Relaxed structures from a DFT study of H at the coincidence interface of Ir(111) with Ti(0001)

They can include metastable forms and reference structures, such as a clean host or a free molecule. Learned potentials proposed many of the starting structures, and made any amorphous part.

A periodic cell (HIr96Ti52), relaxed in r2SCAN with the first 29 atoms held:
149
Lattice="10.8748 0 0 -5.4374 9.4178 0 -5.4374 3.1393 22.3239" pbc="T T T"
Ti -0.002 6.284 19.04
Ti -1.006 3.312 19.089
Ti 2.098 4.224 19.104
Ti -5.723 4.814 19.077
Ti -2.835 5.494 19.104
Ti 3.073 6.9 19.089
Ti -4.778 7.693 19.085
Ti -2.073 8.639 19.089
Ti 0.731 9.132 19.104
Ti -7.268 9.715 19.085
Ti -4.272 10.86 19.085
Ti -1.306 11.481 19.077
Ti -9.289 11.973 19.077
Ir 2.733 3.051 21.202
Ir 5.435 3.144 21.175
Ir -2.685 3.217 21.197
Ir 0.084 3.154 21.236
Ir -4.169 5.532 21.202
Ir -1.327 5.504 21.198
Ir 1.336 5.526 21.198
Ir 3.996 5.493 21.197
Ir -2.755 7.774 21.236
Ir -0.015 7.821 21.198
Ir 2.666 7.923 21.236
Ir -1.316 10.141 21.197
Ir 1.43 10.268 21.202
Ir -5.53 7.881 21.323
Ir -4.059 10.115 21.323
Ir -6.73 10.272 21.323
Ir -0.019 1.564 1.171
Ir 2.699 1.581 1.171
Ir 5.457 1.573 1.17
Ir 8.158 1.556 1.171
Ir -1.403 3.92 1.195
Ir 1.317 3.914 1.194
Ir 4.064 3.91 1.17
Ir 6.784 3.948 1.17
Ir -2.713 6.326 1.194
Ir -0.001 6.284 1.228
Ir 2.746 6.251 1.196
Ir 5.45 6.295 1.171
Ir 1.391 8.611 1.194
Ir 4.094 8.628 1.172
Ir -4.079 8.658 1.171
Ir -1.348 8.678 1.196
Ir 1.355 0.797 3.386
Ir 4.079 0.803 3.392
Ir 6.797 0.785 3.394
Ir 9.509 0.782 3.387
Ir -0.019 3.137 3.391
Ir 2.713 3.144 3.395
Ir 5.436 3.143 3.394
Ir 8.141 3.138 3.392
Ir -1.369 5.5 3.397
Ir 1.359 5.49 3.397
Ir 4.087 5.49 3.393
Ir 6.797 5.502 3.394
Ir 2.732 7.84 3.392
Ir -2.716 7.871 3.391
Ir 0.005 7.857 3.397
Ir 5.444 7.853 3.387
Ir 1.355 2.344 5.604
Ir -1.363 2.362 5.602
Ir 4.079 2.35 5.609
Ir 6.8 2.366 5.609
Ir -2.736 4.725 5.604
Ir -0.009 4.708 5.597
Ir 2.714 4.693 5.605
Ir 5.427 4.713 5.609
Ir -4.091 7.075 5.604
Ir -1.364 7.075 5.597
Ir 1.365 7.066 5.597
Ir 4.075 7.064 5.603
Ir -5.439 9.422 5.601
Ir -2.717 9.421 5.602
Ir 0.016 9.43 5.605
Ir 2.731 9.428 5.604
Ir -0.021 1.574 7.826
Ir 2.732 1.565 7.825
Ir 5.454 1.579 7.821
Ir 8.155 1.589 7.825
Ir 1.345 3.888 7.801
Ir 4.072 3.91 7.821
Ir 6.782 3.94 7.821
Ir -1.392 3.956 7.801
Ir 2.708 6.24 7.801
Ir -2.748 6.314 7.801
Ir -0.002 6.281 7.774
Ir 5.421 6.274 7.825
Ir -1.32 8.649 7.8
Ir 1.4 8.645 7.801
Ir 4.087 8.618 7.826
Ir -4.068 8.655 7.826
Ir 1.289 5.43 10.008
Ir -1.385 5.589 10.008
Ir 0.09 7.827 10.006
Ir -0.088 3.134 10.084
Ir 2.679 3.068 10.136
Ir 5.437 3.143 10.051
Ir -2.732 3.241 10.116
Ir 3.998 5.437 10.116
Ir -4.125 5.566 10.135
Ir 2.767 7.781 10.082
Ir -5.428 7.886 10.121
Ir -2.684 7.93 10.082
Ir -6.773 10.178 10.121
Ir -4.116 10.198 10.122
Ir -1.268 10.168 10.116
Ir 1.442 10.209 10.134
H 5.44 3.139 11.739
Ti -2.095 2.059 12.203
Ti 1 2.973 12.24
Ti -1.146 4.851 12.25
Ti 1.814 6.003 12.25
Ti 4.707 6.573 12.204
Ti -3.367 7.071 12.239
Ti -0.662 7.987 12.249
Ti 2.376 8.8 12.241
Ti -2.603 10.213 12.202
Ti 3.775 3.775 12.299
Ti -4.053 4.266 12.3
Ti -5.431 9.421 12.292
Ti 0.288 10.797 12.299
Ti -3.741 2.591 14.506
Ti -0.865 3.303 14.524
Ti 2.048 4.163 14.521
Ti 5.072 4.885 14.507
Ti -2.855 5.571 14.522
Ti 0.003 6.28 14.472
Ti 3.014 7.018 14.526
Ti -2.145 8.522 14.524
Ti 0.813 9.11 14.522
Ti -1.322 11.37 14.506
Ti -4.976 7.736 14.554
Ti -7.125 9.866 14.553
Ti -4.204 10.663 14.553
Ti 0.837 2.969 16.801
Ti 3.761 3.683 16.824
Ti -4.133 4.324 16.824
Ti -1.215 5.036 16.778
Ti 1.686 5.854 16.778
Ti -6.233 6.555 16.831
Ti -3.291 7.215 16.8
Ti -0.475 7.957 16.776
Ti 2.45 8.667 16.801
Ti -2.557 10.167 16.831
Ti 0.368 10.841 16.823
Ti -7.524 11.546 16.832
Ti -5.439 9.422 16.866

A periodic cell (HIr95Ti52), relaxed in r2SCAN with the first 29 atoms held:
148
Lattice="10.8748 0 0 -5.4374 9.4178 0 -5.4374 3.1393 22.3239" pbc="T T T"
Ti -0.002 6.284 19.04
Ti -1.006 3.312 19.089
Ti 2.098 4.224 19.104
Ti -5.723 4.814 19.077
Ti -2.835 5.494 19.104
Ti 3.073 6.9 19.089
Ti -4.778 7.693 19.085
Ti -2.073 8.639 19.089
Ti 0.731 9.132 19.104
Ti -7.268 9.715 19.085
Ti -4.272 10.86 19.085
Ti -1.306 11.481 19.077
Ti -9.289 11.973 19.077
Ir 2.733 3.051 21.202
Ir 5.435 3.144 21.175
Ir -2.685 3.217 21.197
Ir 0.084 3.154 21.236
Ir -4.169 5.532 21.202
Ir -1.327 5.504 21.198
Ir 1.336 5.526 21.198
Ir 3.996 5.493 21.197
Ir -2.755 7.774 21.236
Ir -0.015 7.821 21.198
Ir 2.666 7.923 21.236
Ir -1.316 10.141 21.197
Ir 1.43 10.268 21.202
Ir -5.53 7.881 21.323
Ir -4.059 10.115 21.323
Ir -6.73 10.272 21.323
Ir -0.072 1.562 1.173
Ir 2.647 1.578 1.175
Ir 5.408 1.57 1.173
Ir 8.107 1.552 1.169
Ir -1.45 3.917 1.206
Ir 1.272 3.91 1.2
Ir 4.022 3.906 1.173
Ir 6.739 3.945 1.169
Ir 2.698 6.245 1.203
Ir -2.761 6.324 1.196
Ir -0.048 6.28 1.233
Ir 5.403 6.291 1.174
Ir 1.341 8.604 1.197
Ir 4.043 8.621 1.175
Ir -4.132 8.654 1.173
Ir -1.401 8.674 1.199
Ir 1.273 0.792 3.385
Ir 4.001 0.802 3.4
Ir 6.717 0.777 3.395
Ir 9.426 0.777 3.384
Ir -0.098 3.13 3.398
Ir 2.638 3.14 3.401
Ir 5.357 3.138 3.395
Ir 8.059 3.13 3.391
Ir -1.446 5.495 3.405
Ir 1.287 5.486 3.41
Ir 4.013 5.482 3.407
Ir 6.721 5.496 3.395
Ir 2.651 7.833 3.401
Ir 5.36 7.846 3.393
Ir -2.797 7.868 3.388
Ir -0.074 7.854 3.405
Ir -1.474 2.349 5.604
Ir 3.989 2.346 5.627
Ir 1.245 2.352 5.594
Ir 6.705 2.355 5.611
Ir -2.826 4.705 5.608
Ir -0.112 4.69 5.6
Ir 2.62 4.688 5.623
Ir 5.34 4.7 5.619
Ir 1.248 7.047 5.613
Ir -4.193 7.071 5.598
Ir -1.474 7.061 5.587
Ir 3.968 7.057 5.616
Ir -5.558 9.424 5.602
Ir -2.83 9.429 5.598
Ir -0.105 9.423 5.617
Ir 2.603 9.411 5.617
Ir -0.147 1.575 7.812
Ir 2.621 1.58 7.845
Ir -1.524 3.917 7.828
Ir 1.229 3.916 7.819
Ir 3.972 3.919 7.834
Ir 6.662 3.927 7.837
Ir -0.16 6.245 7.785
Ir 2.588 6.248 7.829
Ir -2.883 6.299 7.791
Ir 5.299 6.277 7.839
Ir 1.211 8.596 7.816
Ir 3.929 8.607 7.84
Ir -4.234 8.651 7.79
Ir -1.507 8.66 7.807
Ir 5.304 1.548 7.899
Ir 8.015 1.544 7.851
Ir -0.236 7.808 9.963
Ir -2.929 7.947 9.995
Ir -4.255 10.277 10.031
Ir -2.865 3.105 10.149
Ir -0.194 3.123 10.137
Ir 2.595 3.117 10.072
Ir 5.335 3.112 10.135
Ir 1.112 5.441 10.104
Ir -1.584 5.515 10.055
Ir 2.47 7.76 10.12
Ir -5.645 7.877 10.141
Ir 1.207 10.103 10.124
Ir -4.255 5.549 10.152
Ir 3.906 5.458 10.152
Ir -6.953 10.207 10.154
Ti -1.543 10.206 10.152
Ti 1.278 2.824 12.192
Ti 4.057 3.656 12.207
Ti -0.649 5.057 12.236
Ti -2.836 6.976 12.185
Ti 0.346 8.127 12.225
Ti 3.192 8.784 12.209
Ti -4.725 9.228 12.165
Ti -1.645 2.213 12.302
Ti -3.808 4.27 12.251
Ti 2.198 5.896 12.262
Ti 5.068 6.448 12.26
Ti 0.834 11.008 12.304
H -0.289 9.685 13.374
Ti -1.802 8.485 14.442
Ti -0.506 3.439 14.534
Ti 2.361 4.126 14.501
Ti 5.294 4.774 14.5
Ti -2.627 5.528 14.512
Ti 0.258 6.359 14.495
Ti 3.26 7.066 14.505
Ti -4.646 7.735 14.497
Ti 1.277 9.209 14.511
Ti -6.689 9.874 14.521
Ti -1.033 11.362 14.507
Ti -3.45 2.666 14.584
Ti -3.944 10.658 14.604
Ti -2.372 10.113 16.74
Ti 0.983 2.974 16.813
Ti 3.889 3.648 16.83
Ti -4.008 4.346 16.833
Ti -1.094 5.032 16.785
Ti 1.837 5.834 16.765
Ti -6.082 6.542 16.813
Ti -3.098 7.235 16.772
Ti -0.324 7.994 16.757
Ti 2.6 8.688 16.814
Ti 0.489 10.852 16.828
Ti -7.356 11.521 16.818
Ti -5.304 9.401 16.855

A periodic cell (Ir96Ti52), relaxed in r2SCAN with the first 29 atoms held:
148
Lattice="10.8748 0 0 -5.4374 9.4178 0 -5.4374 3.1393 22.3239" pbc="T T T"
Ti -0.002 6.284 19.04
Ti -1.006 3.312 19.089
Ti 2.098 4.224 19.104
Ti -5.723 4.814 19.077
Ti -2.835 5.494 19.104
Ti 3.073 6.9 19.089
Ti -4.778 7.693 19.085
Ti -2.073 8.639 19.089
Ti 0.731 9.132 19.104
Ti -7.268 9.715 19.085
Ti -4.272 10.86 19.085
Ti -1.306 11.481 19.077
Ti -9.289 11.973 19.077
Ir 2.733 3.051 21.202
Ir 5.435 3.144 21.175
Ir -2.685 3.217 21.197
Ir 0.084 3.154 21.236
Ir -4.169 5.532 21.202
Ir -1.327 5.504 21.198
Ir 1.336 5.526 21.198
Ir 3.996 5.493 21.197
Ir -2.755 7.774 21.236
Ir -0.015 7.821 21.198
Ir 2.666 7.923 21.236
Ir -1.316 10.141 21.197
Ir 1.43 10.268 21.202
Ir -5.53 7.881 21.323
Ir -4.059 10.115 21.323
Ir -6.73 10.272 21.323
Ir -0.03 1.578 1.173
Ir 2.688 1.595 1.172
Ir 5.447 1.586 1.172
Ir 8.148 1.57 1.172
Ir -1.413 3.935 1.209
Ir 1.309 3.928 1.197
Ir 4.056 3.923 1.171
Ir 6.775 3.96 1.169
Ir -2.723 6.342 1.194
Ir -0.011 6.298 1.23
Ir 2.736 6.265 1.2
Ir 5.442 6.309 1.173
Ir 1.381 8.623 1.196
Ir 4.084 8.642 1.175
Ir -4.089 8.672 1.169
Ir -1.359 8.691 1.195
Ir 1.34 0.818 3.385
Ir 4.064 0.826 3.399
Ir 6.781 0.806 3.393
Ir 9.495 0.805 3.39
Ir -0.037 3.158 3.394
Ir 2.7 3.166 3.396
Ir 5.419 3.164 3.399
Ir 8.122 3.16 3.392
Ir -1.388 5.524 3.403
Ir 1.347 5.514 3.402
Ir 4.075 5.511 3.397
Ir 6.781 5.527 3.401
Ir -2.734 7.895 3.387
Ir -0.011 7.883 3.4
Ir 2.717 7.862 3.394
Ir 5.429 7.875 3.391
Ir -1.378 2.392 5.617
Ir 1.32 2.383 5.588
Ir 4.06 2.372 5.622
Ir 6.793 2.392 5.599
Ir -2.749 4.747 5.611
Ir -0.033 4.74 5.595
Ir 2.694 4.718 5.609
Ir 5.414 4.731 5.613
Ir -4.105 7.108 5.612
Ir -1.39 7.096 5.582
Ir 1.341 7.097 5.6
Ir 4.056 7.091 5.603
Ir -5.455 9.456 5.609
Ir -2.736 9.458 5.607
Ir -0.01 9.459 5.615
Ir 2.711 9.459 5.607
Ir 8.13 1.624 7.832
Ir 1.308 3.94 7.79
Ir 4.063 3.944 7.815
Ir -1.415 3.99 7.825
Ir 6.761 3.961 7.83
Ir -2.774 6.348 7.819
Ir -0.05 6.332 7.774
Ir 2.681 6.279 7.798
Ir 5.401 6.296 7.827
Ir 4.065 8.648 7.833
Ir -4.097 8.676 7.82
Ir -1.355 8.695 7.821
Ir 1.372 8.681 7.797
Ir -0.033 1.599 7.851
Ir 2.711 1.608 7.855
Ir 5.42 1.599 7.878
Ir 2.633 3.183 10.046
Ir 1.239 5.511 9.997
Ir 0.053 7.917 9.998
Ir -0.078 3.19 10.138
Ir 5.4 3.152 10.143
Ir -2.75 3.262 10.119
Ir 3.982 5.481 10.109
Ir -4.169 5.58 10.145
Ir -1.426 5.673 10.055
Ir 2.724 7.827 10.064
Ir -5.449 7.923 10.127
Ir -2.722 8.023 10.067
Ir -6.803 10.219 10.138
Ir 1.406 10.242 10.138
Ti -1.424 10.283 10.067
Ir -4.138 10.304 10.161
Ti -2.041 2.024 12.219
Ti 1.189 2.713 12.221
Ti 3.896 3.658 12.198
Ti -4.069 4.167 12.245
Ti -1.014 4.758 12.21
Ti 1.909 5.892 12.239
Ti 4.766 6.505 12.226
Ti -3.298 6.946 12.202
Ti -5.322 9.306 12.245
Ti -0.593 7.895 12.253
Ti 2.424 8.741 12.253
Ti 0.402 10.825 12.29
Ir -2.575 9.775 12.583
Ti -1.398 11.241 14.423
Ti -3.715 2.553 14.514
Ti -0.749 3.25 14.509
Ti 2.121 4.138 14.497
Ti 5.124 4.77 14.483
Ti -2.807 5.44 14.473
Ti 0.055 6.22 14.457
Ti 3.057 6.975 14.527
Ti -4.905 7.664 14.546
Ti 0.928 9.045 14.536
Ti -7.033 9.788 14.538
Ti -2.053 8.394 14.609
Ti -4.148 10.581 14.611
Ti 0.869 2.953 16.801
Ti 3.789 3.629 16.805
Ti -4.104 4.305 16.828
Ti -1.197 5.011 16.766
Ti 1.709 5.82 16.77
Ti -6.214 6.515 16.819
Ti -3.268 7.144 16.801
Ti -0.405 7.91 16.793
Ti 2.487 8.654 16.804
Ti -2.524 10.143 16.827
Ti 0.349 10.814 16.796
Ti -7.484 11.513 16.808
Ti -5.421 9.381 16.864

A slab (HIr96Ti52, net moment 13.2 μB), relaxed in r2SCAN with the first 29 atoms held:
149
Lattice="10.8748 0 0 -5.4374 9.4178 0 0 0 33.02" pbc="T T F"
Ti -0.003 6.283 13.247
Ti 9.043 0.296 13.292
Ti 1.164 1.442 13.292
Ti 4.13 2.063 13.284
Ti 7.022 2.554 13.284
Ti -1.007 3.311 13.296
Ti 2.098 4.223 13.311
Ti 5.151 4.813 13.284
Ti -2.836 5.494 13.311
Ti 3.072 6.899 13.296
Ti 6.096 7.692 13.292
Ti -2.074 8.638 13.296
Ti 0.731 9.131 13.311
Ir 4.12 0.722 15.404
Ir 6.867 0.849 15.409
Ir 2.732 3.05 15.409
Ir 5.435 3.143 15.382
Ir 0.083 3.153 15.443
Ir 8.189 3.216 15.404
Ir -1.328 5.503 15.405
Ir 1.335 5.525 15.405
Ir 3.995 5.492 15.404
Ir 6.705 5.531 15.409
Ir -2.756 7.773 15.443
Ir -0.016 7.82 15.405
Ir 2.665 7.922 15.443
Ir 1.378 0.697 15.53
Ir 9.582 0.853 15.53
Ir 5.344 7.88 15.53
H 5.436 3.146 5.464
Ti -0.003 0.005 6.512
Ti 5.828 1.498 6.492
Ti 0.843 2.908 6.502
Ti 3.812 3.628 6.492
Ti 6.666 4.309 6.492
Ti -1.269 5.072 6.501
Ti 1.681 5.793 6.5
Ti -3.35 7.241 6.503
Ti -0.419 7.988 6.501
Ti 2.5 8.704 6.503
Ti 2.896 0.738 6.553
Ti 8.789 2.149 6.553
Ti 4.621 6.546 6.553
Ti -0.002 6.285 8.642
Ti 9.211 0.431 8.689
Ti 1.196 1.231 8.688
Ti 4.172 1.942 8.681
Ti 7.107 2.652 8.681
Ti -0.834 3.399 8.664
Ti 2.094 4.099 8.652
Ti 5.027 4.837 8.681
Ti -2.941 5.561 8.652
Ti 2.912 7.005 8.664
Ti 5.896 7.771 8.689
Ti -2.085 8.446 8.664
Ti 0.841 9.192 8.653
Ti 2.871 0.745 11.035
Ti 5.812 1.424 11.046
Ti 8.793 2.124 11.034
Ti 0.841 2.978 11.013
Ti 3.756 3.676 11.046
Ti 6.737 4.332 11.047
Ti -1.245 5.045 10.995
Ti 1.691 5.825 10.995
Ti 4.638 6.56 11.035
Ti -3.286 7.204 11.014
Ti -0.454 7.98 10.995
Ti 2.437 8.666 11.014
Ti 10.871 0.004 11.079
Ir 5.451 0.018 17.704
Ir 8.162 0.047 17.727
Ir 1.389 2.331 17.727
Ir 4.093 2.348 17.708
Ir -1.35 2.399 17.729
Ir 6.795 2.379 17.708
Ir 0.018 4.713 17.701
Ir 2.72 4.693 17.704
Ir 5.417 4.704 17.708
Ir 8.135 4.721 17.704
Ir -1.373 7.051 17.701
Ir 1.348 7.086 17.701
Ir 4.036 7.058 17.729
Ir 6.754 7.054 17.727
Ir -2.692 9.392 17.729
Ir -0.002 0.004 17.759
Ir 0.003 1.578 19.936
Ir 2.73 1.56 19.926
Ir 5.445 1.572 19.921
Ir 8.161 1.592 19.927
Ir -1.359 3.944 19.923
Ir 1.359 3.922 19.924
Ir 4.071 3.921 19.921
Ir 6.793 3.937 19.921
Ir -2.726 6.287 19.924
Ir -0.001 6.283 19.921
Ir 2.703 6.277 19.923
Ir 5.418 6.28 19.927
Ir -4.077 8.632 19.936
Ir -1.348 8.629 19.923
Ir 1.365 8.641 19.924
Ir 4.072 8.639 19.936
Ir 4.08 0.789 22.147
Ir 6.796 0.789 22.148
Ir 2.717 3.143 22.148
Ir 5.436 3.143 22.142
Ir 8.153 3.146 22.147
Ir 4.076 5.495 22.147
Ir 6.795 5.498 22.148
Ir 1.361 0.788 22.151
Ir 9.513 0.791 22.152
Ir -0.001 3.147 22.151
Ir -1.36 5.498 22.151
Ir 1.357 5.498 22.151
Ir 5.435 7.85 22.152
Ir -2.716 7.85 22.152
Ir -0.001 7.852 22.151
Ir 2.714 7.85 22.152
Ir -0.001 0.005 24.358
Ir 2.72 0.003 24.358
Ir 5.438 0.004 24.359
Ir 8.155 0.005 24.359
Ir -1.361 2.361 24.358
Ir 1.359 2.358 24.359
Ir 4.078 2.358 24.357
Ir 6.795 2.361 24.357
Ir -2.721 4.715 24.359
Ir -0.002 4.714 24.361
Ir 2.717 4.711 24.359
Ir 5.434 4.712 24.357
Ir -4.08 7.067 24.359
Ir -1.359 7.067 24.361
Ir 1.358 7.067 24.361
Ir 4.075 7.066 24.358
Ir 0 1.574 26.53
Ir 2.718 1.573 26.529
Ir 5.439 1.574 26.529
Ir 8.157 1.574 26.529
Ir -1.362 3.929 26.531
Ir 1.357 3.927 26.531
Ir 4.077 3.926 26.529
Ir 6.795 3.93 26.529
Ir -2.719 6.286 26.532
Ir -0.001 6.283 26.532
Ir 2.719 6.281 26.531
Ir 5.436 6.283 26.529
Ir -4.078 8.637 26.529
Ir -1.358 8.639 26.531
Ir 1.362 8.636 26.532
Ir 4.078 8.637 26.53

A slab (HIr96Ti52, net moment 13.2 μB), relaxed in r2SCAN with the first 29 atoms held:
149
Lattice="10.8748 0 0 -5.4374 9.4178 0 0 0 33.02" pbc="T T F"
Ti -0.003 6.283 13.247
Ti 9.043 0.296 13.292
Ti 1.164 1.442 13.292
Ti 4.13 2.063 13.284
Ti 7.022 2.554 13.284
Ti -1.007 3.311 13.296
Ti 2.098 4.223 13.311
Ti 5.151 4.813 13.284
Ti -2.836 5.494 13.311
Ti 3.072 6.899 13.296
Ti 6.096 7.692 13.292
Ti -2.074 8.638 13.296
Ti 0.731 9.131 13.311
Ir 4.12 0.722 15.404
Ir 6.867 0.849 15.409
Ir 2.732 3.05 15.409
Ir 5.435 3.143 15.382
Ir 0.083 3.153 15.443
Ir 8.189 3.216 15.404
Ir -1.328 5.503 15.405
Ir 1.335 5.525 15.405
Ir 3.995 5.492 15.404
Ir 6.705 5.531 15.409
Ir -2.756 7.773 15.443
Ir -0.016 7.82 15.405
Ir 2.665 7.922 15.443
Ir 1.378 0.697 15.53
Ir 9.582 0.853 15.53
Ir 5.344 7.88 15.53
H 0.002 6.293 5.427
Ti 0.002 0.015 6.506
Ti 2.936 0.756 6.513
Ti 5.822 1.457 6.534
Ti 8.767 2.186 6.514
Ti 0.835 2.876 6.524
Ti 3.778 3.672 6.534
Ti 6.718 4.336 6.534
Ti -1.183 5.13 6.483
Ti 1.601 5.849 6.483
Ti 4.614 6.52 6.514
Ti -3.373 7.28 6.524
Ti -0.414 7.901 6.484
Ti 2.544 8.723 6.523
Ti 2.069 4.137 8.648
Ti -2.898 5.577 8.647
Ti 0.833 9.16 8.647
Ti 9.228 0.497 8.681
Ti 1.244 1.197 8.681
Ti 4.152 1.959 8.684
Ti 7.114 2.636 8.684
Ti -0.87 3.401 8.653
Ti 5.048 4.862 8.685
Ti 0 6.291 8.731
Ti 2.939 6.982 8.653
Ti 5.842 7.762 8.681
Ti -2.067 8.492 8.653
Ti 2.874 0.748 11.04
Ti 5.812 1.423 11.045
Ti 8.793 2.127 11.04
Ti 0.837 2.986 11.003
Ti 3.756 3.682 11.046
Ti 6.74 4.336 11.046
Ti -1.259 5.027 10.999
Ti 1.717 5.827 11
Ti 4.639 6.566 11.041
Ti -3.279 7.211 11.003
Ti -0.463 8.004 11
Ti 2.437 8.663 11.002
Ti -0.002 0.008 11.078
Ir 5.451 0.017 17.704
Ir 8.162 0.047 17.727
Ir 1.389 2.331 17.727
Ir 4.092 2.348 17.708
Ir -1.351 2.399 17.729
Ir 6.794 2.379 17.708
Ir 0.018 4.713 17.701
Ir 2.72 4.693 17.704
Ir 5.417 4.704 17.707
Ir 8.134 4.72 17.704
Ir -1.373 7.051 17.701
Ir 1.347 7.086 17.701
Ir 4.035 7.058 17.729
Ir 6.754 7.054 17.727
Ir -2.693 9.392 17.729
Ir -0.002 0.004 17.759
Ir 0.003 1.578 19.935
Ir 2.729 1.559 19.926
Ir 5.445 1.572 19.921
Ir 8.161 1.591 19.927
Ir -1.359 3.943 19.923
Ir 1.358 3.922 19.923
Ir 4.071 3.921 19.92
Ir 6.792 3.937 19.921
Ir -2.726 6.286 19.924
Ir -0.002 6.283 19.921
Ir 2.703 6.276 19.923
Ir 5.417 6.28 19.927
Ir -4.078 8.631 19.935
Ir -1.348 8.628 19.923
Ir 1.364 8.64 19.924
Ir 4.071 8.639 19.935
Ir 4.079 0.789 22.147
Ir 6.795 0.788 22.147
Ir 2.716 3.143 22.148
Ir 5.435 3.143 22.141
Ir 8.152 3.146 22.147
Ir 4.075 5.495 22.147
Ir 6.794 5.498 22.147
Ir 1.36 0.788 22.151
Ir 9.512 0.791 22.152
Ir -0.002 3.146 22.151
Ir -1.361 5.498 22.151
Ir 1.357 5.498 22.151
Ir -2.717 7.85 22.151
Ir 2.714 7.85 22.151
Ir 5.434 7.849 22.152
Ir -0.002 7.851 22.151
Ir -0.002 0.004 24.357
Ir 2.719 0.003 24.358
Ir 5.437 0.004 24.359
Ir 8.154 0.005 24.358
Ir -1.362 2.361 24.358
Ir 1.358 2.358 24.359
Ir 4.077 2.357 24.357
Ir 6.795 2.36 24.357
Ir -2.722 4.715 24.359
Ir -0.003 4.713 24.361
Ir 2.716 4.711 24.359
Ir 5.434 4.712 24.357
Ir -4.081 7.067 24.359
Ir -1.36 7.067 24.361
Ir 1.357 7.066 24.361
Ir 4.074 7.066 24.358
Ir -0.001 1.573 26.529
Ir 2.717 1.572 26.529
Ir 5.438 1.574 26.529
Ir 8.156 1.573 26.529
Ir -1.363 3.928 26.53
Ir 1.356 3.926 26.531
Ir 4.076 3.926 26.529
Ir 6.794 3.929 26.529
Ir -2.72 6.285 26.531
Ir -0.002 6.282 26.532
Ir 2.718 6.28 26.53
Ir 5.435 6.283 26.529
Ir -4.079 8.637 26.529
Ir -1.359 8.638 26.53
Ir 1.361 8.636 26.531
Ir 4.077 8.636 26.529

A slab (HIr96Ti52, net moment 14.1 μB), relaxed in r2SCAN with the first 29 atoms held:
149
Lattice="10.8748 0 0 -5.4374 9.4178 0 0 0 33.02" pbc="T T F"
Ti -0.003 6.283 13.247
Ti 9.043 0.296 13.292
Ti 1.164 1.442 13.292
Ti 4.13 2.063 13.284
Ti 7.022 2.554 13.284
Ti -1.007 3.311 13.296
Ti 2.098 4.223 13.311
Ti 5.151 4.813 13.284
Ti -2.836 5.494 13.311
Ti 3.072 6.899 13.296
Ti 6.096 7.692 13.292
Ti -2.074 8.638 13.296
Ti 0.731 9.131 13.311
Ir 4.12 0.722 15.404
Ir 6.867 0.849 15.409
Ir 2.732 3.05 15.409
Ir 5.435 3.143 15.382
Ir 0.083 3.153 15.443
Ir 8.189 3.216 15.404
Ir -1.328 5.503 15.405
Ir 1.335 5.525 15.405
Ir 3.995 5.492 15.404
Ir 6.705 5.531 15.409
Ir -2.756 7.773 15.443
Ir -0.016 7.82 15.405
Ir 2.665 7.922 15.443
Ir 1.378 0.697 15.53
Ir 9.582 0.853 15.53
Ir 5.344 7.88 15.53
Ti 2.896 0.735 6.529
Ti 5.83 1.441 6.532
Ti 8.769 2.138 6.53
Ti 0.819 2.889 6.497
Ti 3.762 3.627 6.531
Ti 6.691 4.325 6.531
Ti -1.264 5.055 6.499
Ti 1.669 5.793 6.499
Ti 4.617 6.521 6.53
Ti -3.353 7.244 6.497
Ti -0.435 7.965 6.5
Ti 2.505 8.679 6.497
Ti 5.427 9.409 6.511
Ti -0.009 6.272 8.648
Ti 9.199 0.435 8.68
Ti 1.207 1.217 8.68
Ti 4.161 1.928 8.685
Ti 7.105 2.638 8.686
Ti -0.859 3.375 8.659
Ti 2.058 4.092 8.656
Ti 5.019 4.831 8.685
Ti -2.93 5.572 8.656
Ti 2.925 6.985 8.659
Ti 5.88 7.747 8.68
Ti -2.093 8.457 8.659
Ti 0.847 9.151 8.656
Ti 2.87 0.744 11.037
Ti 5.809 1.417 11.047
Ti 8.788 2.118 11.038
Ti 0.834 2.971 11.011
Ti 3.752 3.673 11.046
Ti 6.735 4.326 11.047
Ti -1.246 5.036 10.996
Ti 1.69 5.825 10.996
Ti 4.637 6.554 11.037
Ti -3.29 7.205 11.013
Ti -0.461 7.974 10.996
Ti 2.439 8.659 11.013
Ti 10.869 -0.001 11.075
Ir 5.451 0.018 17.704
Ir 8.162 0.048 17.727
Ir 1.389 2.331 17.727
Ir 4.093 2.348 17.708
Ir -1.35 2.399 17.729
Ir 6.795 2.38 17.709
Ir 0.018 4.713 17.701
Ir 2.72 4.694 17.704
Ir 5.418 4.704 17.709
Ir 8.135 4.721 17.705
Ir -1.373 7.051 17.701
Ir 1.348 7.086 17.701
Ir 4.036 7.059 17.73
Ir 6.754 7.054 17.728
Ir -2.692 9.393 17.729
Ir -0.001 0.005 17.759
Ir 0.004 1.578 19.936
Ir 2.73 1.56 19.927
Ir 5.445 1.572 19.921
Ir 8.163 1.591 19.927
Ir -1.357 3.943 19.923
Ir 1.359 3.922 19.924
Ir 4.07 3.921 19.921
Ir 6.793 3.938 19.921
Ir -2.725 6.288 19.924
Ir -0.001 6.284 19.92
Ir 2.704 6.277 19.923
Ir 5.418 6.282 19.928
Ir -4.077 8.633 19.936
Ir -1.348 8.629 19.923
Ir 1.365 8.641 19.923
Ir 4.072 8.64 19.936
Ir 4.08 0.79 22.147
Ir 6.797 0.79 22.147
Ir 2.718 3.144 22.148
Ir 5.438 3.145 22.139
Ir 8.152 3.148 22.145
Ir 4.076 5.496 22.147
Ir 6.796 5.497 22.146
Ir 1.362 0.789 22.153
Ir 9.513 0.793 22.152
Ir -0.001 3.148 22.152
Ir -1.36 5.499 22.151
Ir 1.358 5.499 22.15
Ir -2.716 7.851 22.152
Ir -0.001 7.852 22.15
Ir 2.715 7.851 22.151
Ir 5.436 7.85 22.152
Ir 0.002 0.007 24.362
Ir 2.717 0.006 24.362
Ir 5.437 0.005 24.357
Ir 8.157 0.006 24.357
Ir -1.356 2.359 24.36
Ir 1.36 2.356 24.363
Ir 4.075 2.356 24.358
Ir 6.796 2.362 24.354
Ir -2.721 4.716 24.357
Ir 0 4.713 24.359
Ir 2.716 4.71 24.357
Ir 5.435 4.713 24.355
Ir -4.079 7.073 24.36
Ir -1.36 7.07 24.36
Ir 1.358 7.067 24.357
Ir 4.077 7.069 24.356
Ir 5.444 1.574 26.527
Ir 8.154 1.575 26.527
Ir -1.364 3.933 26.529
Ir 1.358 3.947 26.53
Ir 4.079 3.931 26.527
Ir 6.796 3.931 26.527
Ir -2.717 6.283 26.529
Ir 0 6.284 26.53
Ir 2.72 6.281 26.529
Ir 5.435 6.281 26.527
Ir -1.34 8.63 26.53
Ir 1.362 8.637 26.529
Ir 4.063 8.629 26.529
Ir -0.031 1.594 26.555
Ir 2.75 1.591 26.554
Ir -4.078 8.602 26.554
H 1.362 0.793 27.555
